Relaxed structures from a DFT study of a regular O atom near the interface of amorphous Al2O3 on amorphous InGa3Zn2O8

They can include metastable forms and reference structures, such as a clean host or a free molecule. Learned potentials proposed many of the starting structures, and made any amorphous part.

A reaction's end (Al52Ga30HIn10O158Zn20, charge +1), relaxed in r2SCAN:
271
Lattice="11 0 0 0 11 0 0 0 25.3497" pbc="T T T"
O 7.862 9.331 0.22
Ga 8.328 3.895 0.273
O 0.269 9.873 0.294
In 2.485 3.866 0.48
Zn 7.581 0.306 0.746
Zn 3.603 0.633 0.715
O 5.571 7.153 0.746
Ga 5.507 5.194 0.977
Ga 3.42 7.309 1.02
Ga 9.564 9.046 0.956
O 5.748 3.147 1.215
O 3.654 5.435 1.183
O 8.934 5.441 1.198
O 1.493 7.686 1.199
In 10.975 6.137 1.252
O 8.913 2.789 1.646
O 2.962 2.237 1.687
O 3.267 10.041 1.716
O 0.346 0.923 1.835
Zn 10.86 2.803 1.771
Zn 1.415 9.653 1.942
O 8.966 10.518 2.141
O 6.248 0.313 2.175
O 0.781 4.405 2.32
O 9.859 7.757 2.337
Ga 6.011 2.055 2.627
O 5.989 5.47 2.809
Zn 8.289 6.392 2.794
O 3.904 7.783 2.799
O 7.227 7.978 3.088
Ga 10.249 0.31 3.23
Zn 8.632 3.671 3.301
Ga 5.6 7.248 3.34
Ga 3.828 9.808 3.448
Ga 2.8 1.97 3.474
In 7.258 9.987 3.487
O 0.359 9.773 3.628
O 4.624 2.502 3.874
Zn 4.759 4.536 3.918
O 0.939 6.671 3.86
O 7.244 2.418 3.956
Ga 10.695 8.016 3.981
O 2.839 0.292 4.114
Ga 1.256 4.771 4.081
O 9.997 1.847 4.288
O 8.703 5.23 4.327
Zn 2.776 7.098 4.356
O 5.394 9.745 4.401
O 1.736 2.912 4.59
O 3.094 5.174 4.683
O 8.685 10.665 4.898
O 2.934 8.877 5.055
Zn 1.593 10.314 5.147
Ga 8.304 1.509 5.219
O 5.147 7.201 5.171
Ga 5.491 2.42 5.566
O 5.901 4.234 5.627
O 10.017 7.965 5.653
O 0.517 4.677 5.832
Zn 10.701 2.884 5.874
Ga 4.606 8.836 5.987
O 6.654 1.106 6.112
In 7.804 4.982 6.236
Zn 4.804 5.826 6.407
O 8.746 2.856 6.501
In 2.438 3.841 6.541
Zn 10.751 6.302 6.615
O 4.046 2.417 6.736
In 9.13 9.565 6.694
O 0.531 10.281 6.694
O 4.529 10.438 6.997
O 7.094 9.152 7.199
O 0.956 2.435 7.446
Ga 6.306 10.793 7.408
O 9.194 5.722 7.508
O 1.347 7.043 7.467
O 6.316 6.001 7.646
O 3.642 5.077 7.747
Zn 1.502 0.562 7.777
O 4.215 8.044 7.8
Ga 0.855 8.73 7.775
O 8.856 0.249 8.075
Ga 4.445 1.919 8.453
In 8.039 2.215 8.476
O 10.117 8.845 8.479
O 6.13 1.172 8.698
Zn 2.903 6.7 8.69
Ga 3.857 9.789 8.684
In 6.189 7.818 8.769
O 3.151 0.743 8.911
Ga 5.461 4.827 8.946
O 2.017 9.557 8.886
O 7.136 3.995 9.1
Ga 0.377 2.743 9.213
Zn 8.784 5.124 9.274
O 9.653 3.217 9.523
O 5.506 9.712 9.61
O 0.252 0.882 9.724
O 4.518 3.298 9.663
O 1.63 3.974 9.789
Ga 9.598 10.93 9.776
Ga 9.508 7.909 9.926
O 4.872 6.302 9.956
O 7.785 7.322 9.985
Zn 1.909 0.067 10.378
O 10.075 6.236 10.38
Zn 6.307 0.241 10.562
O 8.214 0.997 10.561
O 2.132 6.964 10.603
Ga 3.093 3.373 10.805
O 9.811 9.482 10.987
In 0.787 5.434 11.146
O 3.018 9.831 11.304
O 2.459 1.793 11.521
In 9.141 2.593 11.643
Zn 7.859 6.317 11.736
Ga 4.451 6.389 11.752
Ga 2.215 8.322 11.883
O 5.328 1.052 12.036
O 0.008 3.541 11.964
O 3.522 4.705 12.028
O 8.241 4.471 12.144
O 6.096 6.911 12.41
Zn 3.684 0.206 12.501
O 10.303 1.12 12.829
Ga 1.081 1.61 12.79
Ga 9.869 9.122 12.834
O 3.511 7.497 12.962
O 8.526 7.844 12.967
O 0.656 8.362 12.991
O 0.632 5.673 13.27
Ga 6.191 1.892 13.382
O 1.974 0.109 13.471
Ga 6.763 8.263 13.52
O 8.036 2.139 13.619
O 5.995 3.705 13.654
Al 0.069 4.082 13.673
Zn 4.115 4.167 13.748
Al 7.838 4.104 13.826
O 6.6 10.06 13.755
O 1.301 2.888 14.07
Al 0.729 7.086 14.264
O 9.719 10.054 14.414
Ga 9.464 0.974 14.578
O 9.569 4.047 14.594
O 7.529 5.625 14.784
Al 3.771 7.529 14.794
O 4.235 5.734 15.004
O 5.543 1.386 15.094
O 5.796 7.644 15.075
O 3.394 9.334 15.065
Al 2.035 10.512 15.098
O 2.122 6.822 15.257
O 10.367 7.319 15.328
Al 6.516 10.874 15.288
O 3.327 3.459 15.49
Al 5.909 5.818 15.605
Al 8.804 6.528 15.713
Al 1.498 2.542 15.833
O 8.104 0.399 15.91
O 10.58 1.925 15.91
Al 2.595 5.161 15.871
Al 9.972 9.038 15.916
O 2.345 0.984 16.015
O 0.71 9.701 16.001
Al 4.844 2.731 16.133
O 0.896 4.314 16.128
O 8.299 8.249 16.074
Al 9.897 3.605 16.384
O 5.878 4.154 16.461
O 5.785 9.849 16.497
Al 6.621 8.247 16.716
Al 4.116 9.41 16.697
O 9.071 5.223 16.925
O 8.182 2.907 16.952
O 4.135 7.702 17.003
O 6.753 6.404 17.163
Al 7.394 4.455 17.35
Al 8.069 1.245 17.472
O 4.422 1.982 17.634
O 2.728 5.351 17.615
O 2.978 10.242 17.64
Al 1.221 9.669 17.714
O 1.647 2.549 17.79
Al 2.804 1.071 17.887
Al 2.967 7.028 18.13
O 10.268 9.168 18.086
O 10.418 3.507 18.216
Al 1.263 4.385 18.204
O 1.503 8.015 18.194
O 6.641 0.652 18.336
O 6.927 8.578 18.445
O 9.452 0.85 18.51
Al 0.026 1.833 18.521
O 0.974 0.209 18.579
O 0.231 5.804 18.588
Al 9.571 5.108 18.923
Al 7.342 6.875 18.913
Al 10.842 7.516 18.879
O 7.626 4.825 19.073
O 9.094 6.922 19.076
Al 5.245 1.615 19.189
Al 6.474 10.098 19.357
Al 9.543 10.276 19.361
O 3.506 0.996 19.648
O 4.827 9.392 19.692
O 3.526 6.861 19.778
O 1.946 4.266 20.01
O 6.067 2.966 20.111
O 6.052 6.476 20.074
O 0.582 1.891 20.247
O 8.043 10.061 20.246
Al 1.086 0.169 20.418
Al 6.277 4.747 20.52
O 5.8 0.518 20.63
O 0.267 7.688 20.615
Al 4.972 7.844 20.648
O 9.925 4.776 20.651
O 2.233 9.851 20.7
Al 3.933 10.577 20.68
Al 2.992 5.51 20.761
O 10.534 10.382 20.815
Al 1.35 3.112 21.198
O 4.433 4.648 21.366
Al 0.021 6.062 21.382
Al 6.642 1.897 21.475
Al 1.84 8.201 21.534
O 6.286 8.554 21.677
O 1.772 6.22 21.842
O 3.649 8.141 21.921
Al 7.651 9.528 21.899
O 8.341 2.31 21.993
O 7.338 4.864 22.021
O 2.741 2.522 22.25
Al 9.089 4.173 22.163
O 1.088 0.514 22.323
O 0.213 3.565 22.437
H 0.465 1.241 22.52
O 4.015 10.962 22.499
Al 10.602 10.046 22.601
Al 4.2 3.475 22.673
O 9.909 6.054 22.741
O 9.138 8.962 22.704
O 5.691 2.518 22.842
O 7.171 0.029 22.887
O 0.905 8.859 23.042
Al 2.671 0.926 23.108
O 5.085 6.319 23.449
Al 8.475 1.275 23.454
Al 6.668 5.7 23.451
Al 4.29 7.84 23.509
Al 9.291 7.41 23.599
Al 5.461 10.749 23.562
O 10.02 0.412 23.789
O 9.261 3.855 24.015
Al 0.029 3.872 24.125
O 7.64 7.046 24.095
O 5.427 9.096 24.19
O 4.055 3.463 24.438
O 2.936 7.956 24.639
O 2.146 0.565 24.708
Al 5.739 2.589 24.772
Al 1.124 8.364 24.799
O 5.125 0.862 24.881
O 7.571 1.86 24.868
O 6.655 4.53 24.851
O 0.954 5.089 24.982
O 10.343 7.677 24.996
Al 6.635 8.153 25.105
O 0.455 2.516 25.161
Al 0.461 0.705 25.331

A reaction's end (Al52Ga30HIn10O158Zn20, charge +1), relaxed in r2SCAN:
271
Lattice="11 0 0 0 11 0 0 0 25.3497" pbc="T T T"
O 7.894 9.387 0.225
Ga 8.328 3.912 0.279
O 0.343 9.979 0.35
Al 0.863 0.746 0.383
In 2.556 3.887 0.504
Zn 7.585 0.348 0.723
Zn 3.782 0.567 0.728
O 5.601 7.209 0.755
Ga 5.546 5.238 0.969
Ga 3.487 7.346 1.003
Ga 9.597 9.101 0.975
O 5.756 3.163 1.207
O 3.694 5.471 1.169
O 8.96 5.458 1.19
In 10.989 6.137 1.22
O 1.518 7.664 1.164
O 2.951 2.179 1.631
O 8.872 2.806 1.673
Zn 10.797 2.82 1.841
O 3.241 10.057 1.765
Zn 1.436 9.465 2.044
O 0.523 1.01 2.134
O 9.032 10.581 2.143
O 6.254 0.322 2.158
O 0.794 4.409 2.308
O 9.889 7.779 2.329
Ga 6.003 2.067 2.62
O 6.008 5.49 2.804
Zn 8.309 6.397 2.792
O 3.921 7.79 2.801
O 7.259 7.993 3.076
Zn 8.593 3.67 3.343
Ga 10.268 0.297 3.356
Ga 2.752 1.937 3.434
Ga 5.626 7.272 3.353
Ga 3.85 9.819 3.486
In 7.289 10.006 3.464
O 0.376 9.733 3.682
O 4.599 2.505 3.838
O 0.951 6.675 3.85
Zn 4.771 4.538 3.905
O 7.219 2.402 3.971
Ga 10.676 7.984 4.011
Ga 1.263 4.771 4.074
O 2.886 0.301 4.176
O 9.963 1.887 4.336
O 8.684 5.241 4.341
Zn 2.789 7.097 4.362
O 5.437 9.72 4.39
O 1.742 2.921 4.562
O 3.103 5.181 4.671
O 8.73 10.67 4.883
O 2.975 8.869 5.064
O 5.182 7.186 5.178
Zn 1.637 10.301 5.185
Ga 8.281 1.508 5.254
Ga 5.473 2.394 5.538
O 5.885 4.215 5.617
O 9.972 7.929 5.663
O 0.514 4.678 5.821
Zn 10.65 2.923 5.919
Ga 4.657 8.819 6.001
O 6.631 1.067 6.094
In 7.774 4.986 6.255
Zn 4.78 5.807 6.401
O 8.702 2.857 6.539
In 2.43 3.819 6.522
Zn 10.739 6.284 6.643
O 4.034 2.401 6.714
In 9.112 9.544 6.703
O 0.512 10.264 6.689
O 4.534 10.425 6.99
O 7.07 9.129 7.166
O 0.936 2.436 7.442
O 1.347 7.037 7.44
Ga 6.307 10.781 7.44
O 9.189 5.685 7.523
O 6.295 5.983 7.643
O 3.615 5.065 7.737
Zn 1.465 0.555 7.779
O 4.213 8.029 7.804
Ga 0.841 8.714 7.777
O 8.809 0.223 8.085
Ga 4.425 1.911 8.434
In 8.024 2.22 8.521
O 10.105 8.815 8.473
O 6.116 1.187 8.693
Zn 2.88 6.679 8.698
Ga 3.848 9.779 8.671
In 6.177 7.802 8.772
O 3.136 0.726 8.88
O 2.007 9.54 8.877
Ga 5.446 4.815 8.954
O 7.123 4.002 9.129
Ga 0.37 2.735 9.216
Zn 8.769 5.124 9.302
O 9.654 3.218 9.547
O 4.491 3.287 9.645
O 5.525 9.731 9.567
O 0.241 0.864 9.698
O 1.607 3.966 9.807
Ga 9.575 10.934 9.791
Ga 9.5 7.904 9.939
O 4.856 6.293 9.954
O 7.776 7.316 9.977
Zn 1.909 0.045 10.361
O 10.056 6.232 10.404
Zn 6.3 0.251 10.56
O 8.205 1.018 10.562
O 2.094 6.937 10.59
Ga 3.076 3.355 10.804
O 9.793 9.482 10.987
In 0.754 5.402 11.19
O 3.036 9.798 11.267
O 2.442 1.755 11.475
In 9.161 2.609 11.676
Zn 7.858 6.314 11.739
Ga 4.451 6.366 11.755
Ga 2.205 8.302 11.858
O 5.315 1.05 12.029
O 3.531 4.681 12.022
O 0.009 3.541 12.057
O 8.201 4.464 12.128
O 6.09 6.909 12.402
Zn 3.682 0.177 12.481
Ga 1.062 1.567 12.748
O 10.289 1.062 12.799
Ga 9.867 9.125 12.843
O 3.498 7.478 12.945
O 8.523 7.842 12.963
O 0.65 8.356 12.973
O 0.683 5.668 13.291
O 1.972 0.06 13.433
Ga 6.188 1.886 13.374
Ga 6.76 8.254 13.518
O 8.032 2.128 13.606
O 5.985 3.693 13.667
Zn 4.099 4.143 13.747
O 6.584 10.05 13.74
Al 0.166 4.083 13.828
Al 7.832 4.101 13.818
O 1.377 2.796 14.021
Al 0.739 7.096 14.262
O 9.719 10.041 14.431
Ga 9.46 0.957 14.564
O 9.547 4.043 14.577
O 7.513 5.618 14.779
Al 3.77 7.518 14.772
O 4.219 5.722 14.992
O 5.529 1.376 15.083
O 5.782 7.631 15.069
O 3.416 9.32 15.05
Al 2.047 10.491 15.069
O 2.126 6.846 15.269
O 10.372 7.307 15.32
Al 6.499 10.863 15.273
O 3.318 3.454 15.492
Al 5.892 5.807 15.602
Al 8.809 6.515 15.683
Al 1.521 2.527 15.79
Al 2.557 5.159 15.844
O 8.083 0.405 15.883
O 10.575 1.926 15.882
O 0.849 4.319 15.851
Al 9.986 9.019 15.938
O 2.337 0.96 15.999
O 8.294 8.228 16.049
O 0.739 9.671 15.974
Al 4.837 2.726 16.12
Al 9.88 3.606 16.358
O 5.865 4.149 16.468
O 5.789 9.832 16.489
Al 6.629 8.234 16.703
Al 4.124 9.378 16.689
O 8.176 2.918 16.943
O 9.068 5.228 16.918
O 4.133 7.674 17.021
O 6.742 6.395 17.163
Al 7.387 4.466 17.347
Al 8.052 1.252 17.437
O 4.39 1.968 17.607
O 2.657 5.317 17.598
O 3.001 10.225 17.628
O 1.642 2.59 17.732
Al 1.248 9.663 17.689
Al 2.774 1.051 17.862
O 10.253 9.152 18.001
Al 2.945 6.998 18.124
O 10.434 3.513 18.184
O 1.492 8.004 18.173
O 6.626 0.667 18.305
Al 1.276 4.352 18.336
O 9.447 0.839 18.446
O 6.946 8.583 18.428
O 1.005 0.229 18.517
Al 0.02 1.818 18.473
O 0.238 5.787 18.59
Al 9.57 5.111 18.915
Al 7.346 6.879 18.899
Al 10.848 7.506 18.862
O 7.635 4.83 19.074
O 9.1 6.928 19.062
Al 5.207 1.618 19.151
Al 6.474 10.112 19.325
Al 9.523 10.258 19.274
O 3.477 0.993 19.632
O 4.849 9.388 19.686
O 3.493 6.826 19.78
O 6.038 6.479 20.046
O 6.001 3.009 20.054
O 1.927 4.218 20.082
O 0.556 1.877 20.196
O 8.041 10.088 20.213
Al 1.105 0.161 20.415
Al 6.27 4.768 20.518
O 5.784 0.547 20.59
O 9.931 4.795 20.649
O 0.284 7.66 20.595
Al 4.986 7.845 20.639
O 2.25 9.781 20.588
Al 3.911 10.561 20.647
O 10.568 10.294 20.658
Al 2.982 5.485 20.797
Al 1.288 3.022 21.254
Al 6.582 1.953 21.392
O 4.425 4.646 21.407
Al 0.028 6.066 21.398
Al 1.869 8.174 21.486
O 6.322 8.534 21.668
O 8.259 2.386 21.918
O 1.775 6.213 21.868
O 3.673 8.133 21.907
Al 7.678 9.535 21.866
O 7.334 4.91 22.019
Al 9.099 4.221 22.169
O 1.08 0.378 22.268
O 2.699 2.492 22.287
Al 10.709 10.048 22.428
O 0.143 3.545 22.457
O 3.996 10.952 22.468
Al 4.165 3.434 22.674
O 9.9 6.08 22.747
O 9.188 9.002 22.662
O 7.141 0.025 22.847
O 5.676 2.502 22.82
Al 2.554 0.834 23.047
O 0.924 8.807 23.01
H 10.59 1.123 23.207
Al 8.306 1.343 23.344
O 9.876 0.486 23.411
Al 6.688 5.752 23.451
O 5.104 6.362 23.49
Al 4.314 7.881 23.498
Al 5.444 10.772 23.513
Al 9.326 7.471 23.584
O 9.249 3.853 24.024
O 7.673 7.098 24.098
Al 0.01 3.74 24.164
O 5.448 9.133 24.179
O 4.085 3.483 24.441
O 2.975 8.03 24.646
O 2.301 0.573 24.742
O 7.577 1.904 24.846
Al 5.744 2.614 24.763
Al 1.158 8.429 24.776
O 5.221 0.861 24.876
O 6.673 4.574 24.855
O 0.948 4.96 25
O 10.372 7.766 24.999
Al 6.663 8.204 25.097
O 0.33 2.347 25.203

A reaction's end (Al52Ga30HIn10O158Zn20, charge +1), relaxed in HSE06:
271
Lattice="11 0 0 0 11 0 0 0 25.3497" pbc="T T T"
O 7.868 9.321 0.214
Ga 8.346 3.945 0.263
O 0.267 9.874 0.285
In 2.51 3.872 0.45
Zn 7.56 0.282 0.731
Zn 3.589 0.646 0.703
O 5.576 7.157 0.712
Ga 5.514 5.204 0.96
Ga 3.435 7.312 0.994
Ga 9.567 9.044 0.952
O 3.662 5.441 1.142
O 5.753 3.146 1.202
O 8.945 5.486 1.175
In 10.982 6.146 1.239
O 1.5 7.684 1.175
O 8.928 2.841 1.626
O 2.946 2.26 1.68
Zn 10.878 2.824 1.723
O 3.26 10.07 1.733
O 0.331 0.937 1.802
Zn 1.416 9.649 1.925
O 8.966 10.511 2.143
O 6.262 0.32 2.185
O 0.752 4.435 2.33
O 9.877 7.768 2.334
Ga 6.025 2.063 2.619
O 5.977 5.486 2.788
Zn 8.301 6.407 2.793
O 3.918 7.793 2.764
O 7.226 7.988 3.078
Ga 10.255 0.329 3.197
Zn 8.635 3.664 3.305
Ga 5.602 7.261 3.329
Ga 2.811 1.99 3.47
Ga 3.834 9.838 3.452
In 7.263 9.988 3.486
O 0.36 9.796 3.616
O 7.254 2.413 3.948
O 4.637 2.513 3.862
Zn 4.768 4.548 3.916
O 0.943 6.696 3.872
Ga 10.703 8.039 3.98
O 2.85 0.319 4.122
Ga 1.257 4.791 4.077
O 9.991 1.827 4.293
O 8.675 5.231 4.323
Zn 2.793 7.108 4.312
O 5.401 9.735 4.39
O 1.748 2.933 4.581
O 3.096 5.185 4.666
O 8.644 10.658 4.925
O 2.945 8.889 5.023
Zn 1.598 10.313 5.134
Ga 8.296 1.501 5.221
O 5.133 7.199 5.152
Ga 5.478 2.429 5.564
O 5.901 4.236 5.624
O 10.018 7.996 5.647
O 0.519 4.686 5.82
Zn 10.687 2.902 5.881
Ga 4.601 8.831 5.97
O 6.638 1.123 6.112
In 7.796 4.973 6.226
Zn 4.803 5.835 6.414
O 8.737 2.846 6.501
In 2.433 3.85 6.524
Zn 10.748 6.318 6.608
O 4.041 2.431 6.736
In 9.114 9.564 6.705
O 0.574 10.29 6.71
O 4.529 10.427 6.985
O 7.095 9.165 7.226
Ga 6.296 10.8 7.394
O 0.953 2.47 7.457
O 9.185 5.708 7.48
O 1.319 7.063 7.493
O 3.619 5.08 7.733
O 6.309 5.999 7.652
Zn 1.491 0.599 7.781
O 4.22 8.039 7.78
Ga 0.854 8.753 7.802
O 8.861 0.257 8.082
Ga 4.438 1.92 8.447
In 8.037 2.211 8.482
O 10.108 8.856 8.482
O 6.122 1.167 8.694
Zn 2.884 6.698 8.687
Ga 3.858 9.78 8.664
In 6.178 7.817 8.771
O 3.149 0.735 8.891
O 2.038 9.524 8.926
Ga 5.458 4.828 8.951
O 7.128 3.986 9.082
Ga 0.372 2.75 9.227
Zn 8.784 5.123 9.25
O 9.646 3.212 9.528
O 4.495 3.3 9.649
O 5.485 9.704 9.612
O 0.26 0.882 9.712
O 1.615 3.974 9.828
Ga 9.601 10.943 9.783
Ga 9.489 7.916 9.924
O 4.87 6.298 9.96
O 7.775 7.314 9.976
Zn 1.931 0.065 10.376
O 10.067 6.247 10.368
Zn 6.295 0.244 10.561
O 8.22 1.007 10.566
O 2.137 6.937 10.637
Ga 3.088 3.373 10.819
O 9.791 9.484 10.988
In 0.756 5.438 11.155
O 2.992 9.825 11.353
O 2.452 1.791 11.532
In 9.137 2.598 11.655
Zn 7.838 6.319 11.748
Ga 4.438 6.385 11.755
Ga 2.211 8.304 11.906
O 10.984 3.555 11.973
O 3.56 4.687 12.038
O 5.338 1.039 12.063
O 8.224 4.463 12.158
O 6.077 6.92 12.415
Zn 3.691 0.186 12.528
O 10.313 1.138 12.845
Ga 1.094 1.601 12.819
Ga 9.86 9.107 12.834
O 3.504 7.48 12.984
O 8.507 7.85 12.968
O 0.642 8.344 12.997
O 0.623 5.665 13.275
Ga 6.202 1.877 13.407
O 1.985 0.119 13.513
Ga 6.749 8.259 13.534
O 8.042 2.128 13.625
O 6.006 3.684 13.692
Al 0.058 4.075 13.679
Al 7.838 4.096 13.841
Zn 4.136 4.171 13.766
O 6.586 10.051 13.785
O 1.297 2.896 14.083
Al 0.722 7.071 14.271
O 9.717 10.052 14.406
Ga 9.464 0.975 14.581
O 9.566 4.043 14.607
O 7.529 5.616 14.802
Al 3.761 7.515 14.818
O 4.236 5.729 15.028
O 5.547 1.378 15.115
O 5.801 7.634 15.093
O 3.389 9.322 15.08
Al 2.037 10.507 15.13
O 2.113 6.8 15.262
O 10.356 7.311 15.325
Al 6.514 10.864 15.314
O 3.33 3.454 15.5
Al 5.91 5.812 15.623
Al 8.796 6.522 15.734
Al 1.489 2.541 15.846
O 8.105 0.396 15.917
O 10.577 1.924 15.913
Al 2.595 5.147 15.885
Al 9.971 9.03 15.894
O 2.335 0.987 16.034
O 0.698 9.694 16.011
Al 4.846 2.728 16.148
O 0.897 4.306 16.147
O 8.305 8.248 16.088
Al 9.898 3.598 16.394
O 5.878 4.151 16.482
O 5.78 9.835 16.516
Al 6.628 8.24 16.727
Al 4.112 9.394 16.711
O 9.075 5.215 16.937
O 8.186 2.903 16.962
O 4.118 7.685 17
O 6.766 6.399 17.168
Al 7.4 4.449 17.356
Al 8.075 1.241 17.477
O 4.421 1.972 17.643
O 2.721 5.343 17.626
O 2.962 10.233 17.63
Al 1.205 9.658 17.726
O 1.644 2.543 17.802
Al 2.8 1.063 17.892
Al 2.956 7.017 18.134
O 10.279 9.163 18.112
O 10.419 3.503 18.224
Al 1.256 4.378 18.209
O 1.499 8.007 18.205
O 6.648 0.645 18.34
O 9.459 0.849 18.511
Al 0.031 1.831 18.529
O 6.923 8.562 18.456
O 0.973 0.204 18.586
O 0.23 5.797 18.604
Al 9.571 5.106 18.927
Al 7.344 6.862 18.92
Al 10.84 7.51 18.893
O 7.623 4.821 19.076
O 9.094 6.913 19.077
Al 5.249 1.6 19.191
Al 6.476 10.087 19.364
Al 9.555 10.279 19.364
O 3.51 0.981 19.647
O 4.821 9.389 19.675
O 3.535 6.851 19.774
O 1.951 4.265 20.015
O 6.068 2.954 20.116
O 6.056 6.466 20.083
O 8.053 10.062 20.236
O 0.591 1.886 20.252
Al 1.09 0.165 20.42
Al 6.276 4.736 20.522
O 5.805 0.508 20.627
O 0.266 7.674 20.625
Al 4.976 7.842 20.635
O 9.915 4.774 20.654
O 2.23 9.844 20.7
Al 3.929 10.561 20.675
Al 3 5.506 20.761
O 10.538 10.383 20.819
Al 1.365 3.106 21.196
O 4.436 4.637 21.366
Al 0.032 6.041 21.383
Al 6.652 1.884 21.471
Al 1.838 8.192 21.532
O 6.288 8.575 21.645
O 1.783 6.222 21.838
O 3.653 8.145 21.907
Al 7.656 9.535 21.886
O 8.344 2.313 21.991
O 7.334 4.86 22.022
O 2.751 2.511 22.247
Al 9.081 4.18 22.161
O 1.093 0.51 22.319
O 0.24 3.596 22.424
H 0.467 1.228 22.517
O 4.017 10.959 22.489
Al 10.603 10.042 22.596
Al 4.214 3.455 22.661
O 9.915 6.05 22.74
O 9.138 8.964 22.695
O 5.7 2.5 22.838
O 7.178 0.035 22.869
O 0.905 8.857 23.037
Al 2.674 0.917 23.098
Al 8.479 1.281 23.449
Al 6.667 5.707 23.442
O 5.094 6.338 23.428
Al 4.298 7.856 23.493
Al 5.468 10.761 23.542
Al 9.301 7.413 23.586
O 10.024 0.414 23.775
O 9.27 3.849 24.004
Al 0.038 3.875 24.108
O 7.647 7.052 24.069
O 5.443 9.106 24.165
O 4.071 3.458 24.422
O 2.947 7.976 24.627
O 2.145 0.56 24.693
Al 5.752 2.576 24.767
O 6.667 4.545 24.848
Al 1.128 8.371 24.789
O 5.123 0.856 24.872
O 7.57 1.841 24.861
O 0.96 5.072 24.991
O 10.349 7.683 24.985
O 0.464 2.511 25.126
Al 6.641 8.152 25.078
Al 0.457 0.705 25.307
